Relaxed structures from a DFT study of a Si dangling bond (backed by two C and one N) near the interface of nitrided SiO2 on 4H-SiC(11-20)

They can include metastable forms and reference structures, such as a clean host or a free molecule. Learned potentials proposed many of the starting structures, and made any amorphous part.

A reaction's end (C68H5N12O61Si107, net moment 1 μB), relaxed in r2SCAN:
253
Lattice="10.6618 0 0 0 10.0772 0 0.2082 1.0451 27.3764" pbc="T T T"
Si 2.635 0.17 0.599
C 2.724 2.13 0.555
Si 0.948 2.881 0.634
Si 8.015 0.4 0.729
Si 9.951 5.386 0.684
Si 6.196 7.815 0.712
C 6.303 9.688 0.7
Si 6.267 2.853 0.778
N 0.877 4.644 0.849
Si 4.587 5.284 0.772
Si 0.934 7.841 0.774
N 1.005 9.605 0.848
N 7.854 2.151 0.905
N 6.212 4.606 0.891
N 4.622 7.037 0.902
N 10.008 7.137 0.897
C 0.042 2.128 2.129
C 8.934 4.668 2.121
C 7.205 7.171 2.15
C 3.619 9.659 2.125
Si 0.076 0.239 2.17
Si 5.376 0.263 2.2
C 5.348 2.147 2.241
Si 3.584 2.745 2.199
Si 8.912 2.777 2.175
C 3.583 4.642 2.214
Si 1.82 5.273 2.202
Si 7.164 5.284 2.195
C 1.875 7.154 2.218
Si 3.646 7.752 2.207
Si 8.979 7.799 2.181
C 8.963 9.701 2.155
Si 2.721 0.219 3.71
Si 8.071 0.249 3.735
C 2.696 2.119 3.723
C 8.066 2.152 3.748
Si 0.92 2.753 3.721
C 0.936 4.645 3.745
Si 9.823 5.283 3.726
C 9.831 7.184 3.747
Si 6.299 7.799 3.732
C 0.94 9.687 3.738
C 6.288 9.691 3.726
Si 6.273 2.767 3.762
C 6.286 4.661 3.756
Si 4.496 5.274 3.76
C 4.518 7.176 3.763
Si 0.958 7.794 3.754
Si 0.063 0.24 5.282
Si 5.397 0.24 5.272
C 0.053 2.134 5.273
C 5.385 2.136 5.287
Si 3.603 2.752 5.274
Si 8.941 2.762 5.29
C 3.607 4.641 5.287
C 8.941 4.652 5.271
Si 1.829 5.273 5.284
Si 7.166 5.284 5.289
C 1.844 7.171 5.285
C 7.177 7.178 5.274
Si 3.622 7.797 5.289
Si 8.952 7.801 5.286
C 3.617 9.686 5.262
C 8.947 9.69 5.276
C 2.721 2.134 6.818
C 8.053 2.139 6.829
Si 0.943 2.758 6.816
Si 6.276 2.762 6.825
C 0.945 4.646 6.821
C 6.278 4.652 6.825
Si 4.5 5.277 6.824
Si 9.833 5.28 6.816
C 4.508 7.174 6.825
C 9.839 7.175 6.819
Si 0.954 7.797 6.82
Si 6.284 7.8 6.813
C 0.951 9.686 6.824
C 6.281 9.688 6.811
Si 2.726 10.318 6.813
Si 8.059 10.322 6.82
C 1.845 7.171 8.349
C 7.176 7.176 8.346
Si 5.393 10.323 8.349
C 5.388 2.139 8.357
C 10.719 2.134 8.355
Si 3.612 2.76 8.364
Si 8.941 2.759 8.376
C 3.611 4.649 8.359
C 8.944 4.648 8.355
Si 1.834 5.277 8.358
Si 7.17 5.282 8.361
Si 3.619 7.799 8.362
Si 8.952 7.8 8.356
C 3.616 9.689 8.355
C 8.948 9.689 8.358
Si 0.063 10.318 8.369
C 2.72 2.136 9.908
C 8.058 2.142 9.924
Si 0.939 2.751 9.9
Si 6.281 2.764 9.896
C 0.943 4.643 9.897
C 6.277 4.653 9.897
Si 4.505 5.281 9.894
Si 9.825 5.278 9.896
C 4.516 7.179 9.9
C 9.846 7.173 9.885
Si 0.962 7.794 9.885
Si 6.293 7.804 9.883
C 0.954 9.679 9.915
C 6.285 9.692 9.879
Si 2.728 10.317 9.904
Si 8.064 10.328 9.902
C 10.72 2.112 11.427
C 5.389 2.151 11.427
C 3.627 4.658 11.432
C 8.921 4.653 11.435
Si 1.845 5.274 11.425
Si 7.158 5.29 11.432
C 1.858 7.178 11.406
C 7.182 7.185 11.416
Si 3.635 7.802 11.441
Si 8.974 7.794 11.426
C 8.946 9.688 11.442
Si 5.404 10.326 11.408
Si 3.596 2.767 11.452
Si 8.955 2.767 11.502
C 3.617 9.699 11.451
Si 10.725 10.304 11.467
C 6.296 9.689 12.948
C 2.662 2.152 13.027
Si 0.86 2.746 12.997
Si 6.251 2.772 12.984
C 0.959 4.646 12.973
C 6.272 4.663 13.021
Si 9.852 5.24 12.956
Si 4.485 5.29 12.993
C 4.556 7.173 13.011
C 9.895 7.157 12.953
Si 0.998 7.781 12.962
Si 6.321 7.798 12.969
Si 2.706 10.346 12.995
Si 8.075 10.286 13.01
C 7.999 2.101 13.057
C 0.96 9.666 13.071
N 2.018 7.116 14.243
N 5.228 2.148 14.272
Si 9.158 2.877 14.275
N 3.502 4.63 14.319
N 7.32 7.147 14.281
N 9.017 9.569 14.347
N 10.641 1.965 14.369
Si 1.892 5.38 14.403
Si 8.945 7.809 14.422
Si 5.347 10.457 14.356
Si 3.634 2.874 14.451
Si 7.232 5.394 14.474
Si 3.592 7.83 14.465
C 3.653 9.694 14.475
C 8.982 4.712 14.579
Si 10.615 10.295 14.56
H 3.142 10.051 15.38
O 6.352 10.113 15.575
O 0.923 5.164 15.729
O 6.436 4.937 15.819
O 9.653 7.135 15.758
Si 9.987 5.528 15.915
O 4.196 7.339 15.899
O 8.624 2.205 16.015
O 3.127 2.518 15.983
O 0.44 9.855 16.096
H 7.747 2.288 16.435
H 9.31 2.211 16.706
O 4.121 4.681 17.153
Si 5.7 5.068 17.231
Si 6.389 10.018 17.151
Si 3.314 3.303 17.398
O 9.552 5.051 17.411
Si 4.613 7.623 17.425
O 5.128 9.147 17.639
O 7.766 9.353 17.603
O 6.454 1.467 17.697
Si 0.508 9.968 17.718
O 5.796 6.577 17.792
O 0.276 1.464 18.08
O 1.881 3.535 18.081
O 6.385 4.006 18.244
O 1.939 9.527 18.327
O 3.371 7.383 18.43
O 4.213 2.466 18.477
O 10.071 9.132 18.587
Si 5.812 2.565 18.696
Si 0.907 2.639 19.007
Si 9.876 5.035 18.993
Si 8.517 9.27 19.025
O 0.439 6.048 19.324
O 10.302 3.538 19.445
Si 2.729 8.542 19.352
O 7.868 8.017 19.803
O 8.614 5.496 19.907
O 8.258 10.586 19.946
O 3.958 9.301 20.07
O 6.289 2.298 20.195
O 1.765 2.094 20.257
O 1.774 7.929 20.508
Si 0.655 6.799 20.75
Si 8.423 6.862 20.779
Si 7.198 1.2 20.969
O 9.89 7.41 21.23
Si 4.556 9.776 21.489
O 6.141 10.149 21.476
Si 2.322 1.811 21.741
O 3.73 1.038 21.829
O 1.034 5.721 21.902
O 7.457 6.622 22.039
O 8.049 1.975 22.107
O 1.161 0.941 22.47
O 4.295 8.585 22.547
O 2.61 3.155 22.603
O 9.684 4.116 22.637
O 7.001 4.218 22.941
Si 8.328 3.281 23.038
Si 0.181 5.156 23.165
Si 6.834 5.794 23.302
O 5.297 6.302 23.558
Si 4.938 7.879 23.85
O 10.171 6.364 23.971
O 6.393 8.527 24.052
Si 1.018 10.827 24.071
Si 2.312 3.384 24.184
O 1.207 4.545 24.242
O 10.13 10.708 24.437
O 1.913 9.577 24.523
O 8.591 2.784 24.561
O 7.687 5.981 24.674
O 1.643 2.051 24.806
O 8.884 8.259 25.043
O 7.556 10.524 25.005
O 3.603 3.734 25.074
Si 9.095 6.66 25.12
O 4.01 8.217 25.142
Si 8.893 1.329 25.194
Si 7.429 8.935 25.197
Si 2.851 9.169 25.776
Si 4.044 3.989 26.611
O 9.538 6.123 26.579
O 6.904 8.399 26.619
O 3.393 10.491 26.61
O 9.168 1.313 26.778
O 5.598 3.473 26.822
H 0.413 3.616 26.775
O 4.114 5.618 26.835
O 1.886 8.365 26.795
H 5.971 11.082 27.187

A reaction's end (C68H5N12O61Si107, net moment 1 μB), relaxed in r2SCAN:
253
Lattice="10.6618 0 0 0 10.0772 0 0.2082 1.0451 27.3764" pbc="T T T"
Si 2.634 0.172 0.594
C 2.724 2.133 0.558
Si 0.949 2.883 0.631
Si 8.016 0.402 0.722
Si 9.95 5.388 0.677
Si 6.197 7.818 0.708
C 6.302 9.691 0.697
Si 6.268 2.855 0.778
N 0.876 4.646 0.848
Si 4.588 5.289 0.774
Si 0.934 7.844 0.767
N 1.004 9.608 0.846
N 7.854 2.153 0.904
N 6.212 4.608 0.893
N 4.623 7.04 0.903
N 10.008 7.138 0.895
C 0.041 2.13 2.128
C 8.934 4.67 2.119
C 7.204 7.174 2.148
C 3.618 9.661 2.123
Si 0.075 0.241 2.167
Si 5.376 0.266 2.196
C 5.348 2.149 2.24
Si 3.583 2.747 2.198
Si 8.912 2.779 2.171
C 3.583 4.644 2.215
Si 1.819 5.275 2.198
Si 7.165 5.286 2.193
C 1.874 7.156 2.215
Si 3.645 7.755 2.204
Si 8.979 7.801 2.177
C 8.962 9.703 2.153
Si 2.72 0.221 3.707
Si 8.069 0.25 3.73
C 2.694 2.12 3.723
C 8.064 2.153 3.746
Si 0.919 2.754 3.718
C 0.935 4.647 3.743
Si 9.822 5.285 3.722
C 9.83 7.186 3.745
Si 0.957 7.796 3.75
Si 6.298 7.801 3.729
C 0.939 9.689 3.736
C 6.286 9.693 3.724
Si 6.272 2.769 3.759
C 6.285 4.663 3.755
Si 4.495 5.276 3.758
C 4.517 7.177 3.762
Si 0.061 0.241 5.279
Si 5.395 0.241 5.268
C 0.051 2.135 5.271
C 5.382 2.136 5.285
Si 3.6 2.752 5.271
Si 8.939 2.763 5.285
C 3.605 4.643 5.286
C 8.94 4.653 5.269
Si 1.827 5.275 5.28
Si 7.165 5.285 5.286
C 1.842 7.172 5.283
C 7.175 7.179 5.272
Si 3.62 7.798 5.287
Si 8.95 7.802 5.281
C 3.615 9.688 5.26
C 8.946 9.691 5.273
C 2.718 2.135 6.816
C 8.049 2.139 6.824
Si 0.941 2.758 6.812
Si 6.272 2.763 6.82
C 0.943 4.647 6.819
C 6.275 4.652 6.823
Si 4.497 5.278 6.822
Si 9.831 5.282 6.813
C 4.505 7.175 6.824
C 9.837 7.176 6.817
Si 0.951 7.798 6.817
Si 6.281 7.801 6.81
C 0.948 9.687 6.822
C 6.278 9.689 6.808
Si 2.723 10.318 6.81
Si 8.056 10.321 6.814
C 1.841 7.174 8.349
C 7.173 7.176 8.343
Si 5.389 10.321 8.345
C 5.383 2.138 8.352
C 10.716 2.134 8.353
Si 3.607 2.76 8.36
Si 8.939 2.759 8.364
C 3.608 4.649 8.358
C 8.941 4.648 8.353
Si 1.832 5.279 8.355
Si 7.166 5.283 8.356
Si 3.616 7.8 8.361
Si 8.949 7.799 8.352
C 3.612 9.69 8.354
C 8.946 9.688 8.354
Si 10.722 10.318 8.367
C 2.716 2.136 9.908
C 8.046 2.136 9.906
Si 0.935 2.754 9.897
Si 6.269 2.763 9.888
C 0.941 4.643 9.891
C 6.276 4.652 9.894
Si 4.501 5.282 9.892
Si 9.826 5.275 9.894
C 4.513 7.178 9.9
C 9.842 7.171 9.884
Si 0.958 7.795 9.886
Si 6.289 7.801 9.881
C 0.95 9.685 9.917
C 6.281 9.689 9.875
Si 2.726 10.316 9.903
Si 8.059 10.319 9.895
C 5.387 2.148 11.421
C 10.709 2.128 11.433
C 8.928 4.64 11.441
C 3.623 4.657 11.43
Si 1.836 5.268 11.423
Si 7.155 5.285 11.434
C 1.852 7.175 11.41
C 7.181 7.182 11.412
Si 3.633 7.799 11.444
Si 8.968 7.8 11.421
C 3.614 9.696 11.45
C 8.943 9.692 11.437
Si 5.402 10.323 11.407
Si 8.925 2.746 11.458
Si 3.598 2.765 11.451
Si 10.72 10.308 11.471
C 6.297 9.692 12.945
C 2.673 2.143 13.032
C 8.028 2.128 13.044
Si 0.897 2.721 13
Si 6.258 2.768 12.978
C 0.935 4.624 12.968
C 6.269 4.659 13.015
Si 4.485 5.289 12.992
Si 9.849 5.283 12.951
C 4.556 7.172 13.013
C 9.892 7.168 12.95
Si 0.997 7.789 12.967
Si 6.323 7.796 12.972
Si 2.705 10.335 12.998
Si 8.076 10.297 13.01
C 0.951 9.677 13.075
N 2.014 7.103 14.232
N 10.58 2.009 14.308
N 5.234 2.138 14.262
N 3.496 4.623 14.307
N 7.326 7.135 14.272
N 9.016 9.568 14.339
Si 1.885 5.368 14.403
Si 8.942 7.812 14.431
Si 5.346 10.447 14.363
Si 9.014 2.772 14.529
Si 3.647 2.87 14.463
C 9.003 4.667 14.54
Si 7.247 5.377 14.461
Si 3.587 7.821 14.476
C 3.647 9.685 14.474
Si 10.595 10.334 14.566
H 3.14 10.043 15.38
O 6.332 10.069 15.575
O 0.925 5.149 15.723
O 9.648 7.104 15.744
O 6.476 4.915 15.814
Si 9.985 5.493 15.916
O 4.166 7.322 15.911
O 8.523 2.171 15.958
O 3.145 2.518 15.991
O 0.447 9.912 16.083
H 7.676 2.404 16.349
O 4.146 4.685 17.11
Si 5.726 5.054 17.223
Si 6.369 10.005 17.157
Si 3.324 3.325 17.403
O 9.555 5.056 17.416
Si 4.617 7.594 17.436
O 5.11 9.12 17.636
O 7.745 9.344 17.606
O 6.351 1.432 17.712
Si 0.523 9.983 17.717
O 5.827 6.568 17.762
O 1.892 3.588 18.069
O 0.396 1.449 18.154
O 6.379 3.997 18.253
O 1.945 9.434 18.267
O 4.193 2.513 18.515
H 8.539 2.545 18.459
O 3.413 7.334 18.481
O 10.066 9.148 18.559
Si 5.8 2.56 18.714
Si 0.966 2.667 19.025
Si 9.89 5.032 18.996
Si 8.517 9.27 19.014
O 0.431 6.081 19.31
Si 2.734 8.518 19.349
O 10.376 3.571 19.494
O 7.883 8 19.785
O 8.626 5.481 19.918
O 8.257 10.561 19.966
O 3.933 9.328 20.068
O 6.279 2.288 20.213
O 1.853 2.154 20.271
O 1.778 7.93 20.519
Si 0.653 6.804 20.747
Si 8.429 6.856 20.774
Si 7.195 1.187 20.973
O 9.89 7.41 21.241
Si 4.553 9.769 21.488
O 6.141 10.13 21.477
Si 2.361 1.833 21.755
O 3.75 1.032 21.875
O 1.03 5.713 21.891
O 7.455 6.621 22.033
O 8.044 1.963 22.115
O 1.173 0.98 22.466
O 4.294 8.563 22.533
O 2.652 3.171 22.625
O 9.682 4.111 22.641
O 6.999 4.215 22.938
Si 8.324 3.275 23.035
Si 0.179 5.154 23.157
Si 6.836 5.791 23.295
O 5.299 6.296 23.562
Si 4.935 7.873 23.842
O 10.174 6.364 23.966
O 6.388 8.527 24.053
Si 1.022 10.845 24.063
Si 2.316 3.395 24.192
O 1.205 4.549 24.24
O 10.134 10.716 24.431
O 1.914 9.591 24.515
O 8.585 2.785 24.564
O 7.688 5.979 24.669
O 1.645 2.062 24.816
O 8.884 8.258 25.042
O 7.558 10.522 25.007
O 3.603 3.746 25.085
Si 9.096 6.658 25.111
O 4.006 8.219 25.135
Si 8.894 1.33 25.188
Si 7.428 8.933 25.192
Si 2.849 9.174 25.765
Si 4.045 3.995 26.616
O 9.538 6.124 26.575
O 6.905 8.399 26.618
O 3.394 10.492 26.609
O 9.17 1.314 26.774
O 5.598 3.476 26.825
H 0.412 3.617 26.774
O 4.114 5.623 26.84
O 1.884 8.371 26.787
H 5.972 11.083 27.183

A reaction's end (C68H5N12O61Si107, net moment 1 μB), relaxed in r2SCAN:
253
Lattice="10.6618 0 0 0 10.0772 0 0.2082 1.0451 27.3764" pbc="T T T"
Si 2.635 0.17 0.599
C 2.724 2.13 0.555
Si 0.948 2.881 0.634
Si 8.015 0.4 0.729
Si 9.951 5.386 0.684
Si 6.196 7.815 0.712
C 6.303 9.688 0.7
Si 6.267 2.852 0.778
N 0.877 4.644 0.848
Si 4.587 5.284 0.772
Si 0.934 7.841 0.774
N 1.005 9.605 0.847
N 7.854 2.151 0.904
N 6.212 4.606 0.891
N 4.622 7.037 0.901
N 10.008 7.136 0.897
C 0.042 2.128 2.129
C 8.934 4.667 2.121
C 7.204 7.171 2.149
C 3.619 9.659 2.125
Si 0.076 0.239 2.17
Si 5.376 0.263 2.2
C 5.348 2.147 2.241
Si 3.584 2.745 2.199
Si 8.912 2.777 2.174
C 3.583 4.641 2.214
Si 1.82 5.272 2.201
Si 7.164 5.284 2.195
C 1.874 7.153 2.218
Si 3.646 7.752 2.207
Si 8.979 7.799 2.181
C 8.963 9.701 2.155
Si 2.721 0.219 3.71
Si 8.07 0.249 3.735
C 2.696 2.118 3.723
C 8.066 2.151 3.748
Si 0.92 2.752 3.721
C 0.936 4.645 3.745
Si 9.823 5.283 3.726
C 9.831 7.184 3.747
Si 6.299 7.799 3.732
C 0.94 9.687 3.737
C 6.287 9.691 3.726
Si 6.273 2.767 3.762
C 6.286 4.661 3.756
Si 4.496 5.274 3.759
C 4.518 7.175 3.763
Si 0.958 7.794 3.754
Si 0.063 0.24 5.282
Si 5.397 0.24 5.272
C 0.053 2.134 5.272
C 5.384 2.135 5.287
Si 3.603 2.751 5.274
Si 8.941 2.762 5.29
C 3.606 4.641 5.287
C 8.941 4.652 5.271
Si 1.829 5.273 5.284
Si 7.166 5.283 5.289
C 1.843 7.171 5.285
C 7.177 7.178 5.274
Si 3.622 7.797 5.289
Si 8.951 7.801 5.285
C 3.616 9.686 5.262
C 8.947 9.69 5.276
C 2.721 2.134 6.818
C 8.053 2.139 6.829
Si 0.943 2.758 6.816
Si 6.275 2.762 6.825
C 0.944 4.646 6.821
C 6.277 4.651 6.825
Si 4.5 5.277 6.824
Si 9.833 5.28 6.816
C 4.507 7.174 6.825
C 9.839 7.175 6.819
Si 0.953 7.797 6.82
Si 6.284 7.8 6.813
C 0.95 9.686 6.824
C 6.281 9.688 6.811
Si 2.726 10.318 6.813
Si 8.058 10.322 6.82
C 1.845 7.171 8.349
C 7.175 7.176 8.346
Si 5.393 10.322 8.349
C 5.388 2.139 8.357
C 10.719 2.134 8.355
Si 3.612 2.76 8.364
Si 8.941 2.758 8.376
C 3.61 4.649 8.359
C 8.944 4.647 8.354
Si 1.833 5.277 8.358
Si 7.17 5.282 8.361
Si 3.619 7.799 8.362
Si 8.951 7.8 8.355
C 3.615 9.689 8.355
C 8.948 9.689 8.358
Si 0.063 10.318 8.369
C 2.72 2.136 9.908
C 8.057 2.142 9.924
Si 0.939 2.751 9.9
Si 6.281 2.764 9.896
C 0.943 4.643 9.897
C 6.277 4.653 9.897
Si 4.505 5.28 9.894
Si 9.825 5.278 9.896
C 4.516 7.179 9.9
C 9.846 7.172 9.885
Si 0.962 7.794 9.885
Si 6.293 7.804 9.883
C 0.954 9.679 9.915
C 6.285 9.691 9.879
Si 2.727 10.317 9.904
Si 8.064 10.328 9.902
C 10.72 2.111 11.427
C 5.389 2.151 11.427
C 3.627 4.658 11.431
C 8.921 4.653 11.435
Si 1.844 5.274 11.425
Si 7.158 5.29 11.432
C 1.858 7.177 11.406
C 7.182 7.185 11.415
Si 3.635 7.802 11.441
Si 8.974 7.794 11.425
C 8.946 9.688 11.442
Si 5.404 10.326 11.408
Si 3.596 2.766 11.452
Si 8.954 2.767 11.502
C 3.617 9.699 11.451
Si 10.725 10.304 11.467
C 6.295 9.689 12.948
C 2.662 2.152 13.027
Si 0.86 2.745 12.997
Si 6.251 2.772 12.984
C 0.959 4.646 12.973
C 6.272 4.663 13.021
Si 9.852 5.24 12.956
Si 4.485 5.29 12.993
C 4.556 7.173 13.011
C 9.895 7.156 12.953
Si 0.998 7.78 12.962
Si 6.321 7.798 12.969
Si 2.706 10.346 12.995
Si 8.075 10.286 13.01
C 7.999 2.101 13.057
C 0.959 9.665 13.071
N 2.018 7.116 14.243
N 5.227 2.147 14.272
Si 9.158 2.876 14.276
N 3.502 4.63 14.319
N 7.32 7.147 14.281
N 9.017 9.568 14.347
N 10.641 1.965 14.369
Si 1.892 5.38 14.402
Si 8.945 7.809 14.422
Si 5.347 10.457 14.356
Si 3.634 2.874 14.451
Si 7.232 5.394 14.474
Si 3.591 7.83 14.465
C 3.653 9.694 14.475
C 8.981 4.712 14.579
Si 10.615 10.294 14.56
H 3.142 10.051 15.379
O 6.352 10.113 15.575
O 0.923 5.164 15.729
O 6.435 4.937 15.819
O 9.653 7.135 15.758
Si 9.987 5.528 15.915
O 4.195 7.34 15.9
O 8.625 2.204 16.016
O 3.127 2.518 15.983
O 0.439 9.855 16.096
H 7.747 2.28 16.437
H 9.31 2.21 16.708
O 4.121 4.682 17.153
Si 5.7 5.069 17.231
Si 6.39 10.019 17.151
Si 3.314 3.304 17.398
O 9.553 5.052 17.412
Si 4.614 7.623 17.425
O 5.129 9.148 17.64
O 7.767 9.355 17.603
O 6.454 1.468 17.695
Si 0.508 9.969 17.718
O 5.797 6.577 17.791
O 0.276 1.464 18.08
O 1.881 3.536 18.081
O 6.385 4.007 18.245
O 1.94 9.527 18.326
O 3.372 7.384 18.431
O 4.213 2.467 18.477
O 10.072 9.132 18.587
Si 5.813 2.566 18.695
Si 0.907 2.639 19.007
Si 9.876 5.035 18.993
Si 8.517 9.27 19.025
O 0.44 6.048 19.325
O 10.302 3.539 19.444
Si 2.729 8.543 19.352
O 7.868 8.017 19.802
O 8.615 5.496 19.908
O 8.259 10.586 19.946
O 3.957 9.303 20.071
O 6.29 2.297 20.194
O 1.765 2.094 20.257
O 1.774 7.93 20.508
Si 0.656 6.8 20.75
Si 8.423 6.863 20.779
Si 7.199 1.2 20.969
O 9.89 7.411 21.23
Si 4.556 9.777 21.49
O 6.141 10.15 21.476
Si 2.322 1.811 21.741
O 3.73 1.039 21.83
O 1.034 5.722 21.902
O 7.457 6.623 22.039
O 8.049 1.976 22.107
O 1.161 0.941 22.469
O 4.295 8.585 22.547
O 2.61 3.156 22.603
O 9.685 4.117 22.637
O 7.002 4.219 22.94
Si 8.328 3.281 23.038
Si 0.181 5.157 23.166
Si 6.835 5.795 23.302
O 5.297 6.303 23.557
Si 4.937 7.88 23.85
O 10.171 6.365 23.971
O 6.393 8.528 24.052
Si 1.018 10.827 24.071
Si 2.311 3.384 24.184
O 1.207 4.545 24.242
O 10.129 10.709 24.436
O 1.913 9.578 24.523
O 8.591 2.784 24.561
O 7.687 5.982 24.674
O 1.642 2.052 24.806
O 8.884 8.26 25.043
O 7.556 10.525 25.005
O 3.602 3.734 25.074
Si 9.095 6.661 25.12
O 4.009 8.218 25.142
Si 8.893 1.329 25.194
Si 7.429 8.936 25.197
Si 2.851 9.169 25.776
Si 4.044 3.989 26.611
O 9.538 6.123 26.578
O 6.904 8.399 26.619
O 3.393 10.491 26.61
O 9.168 1.313 26.777
O 5.598 3.473 26.822
H 0.413 3.616 26.775
O 4.114 5.618 26.835
O 1.886 8.365 26.794
H 5.971 11.082 27.186
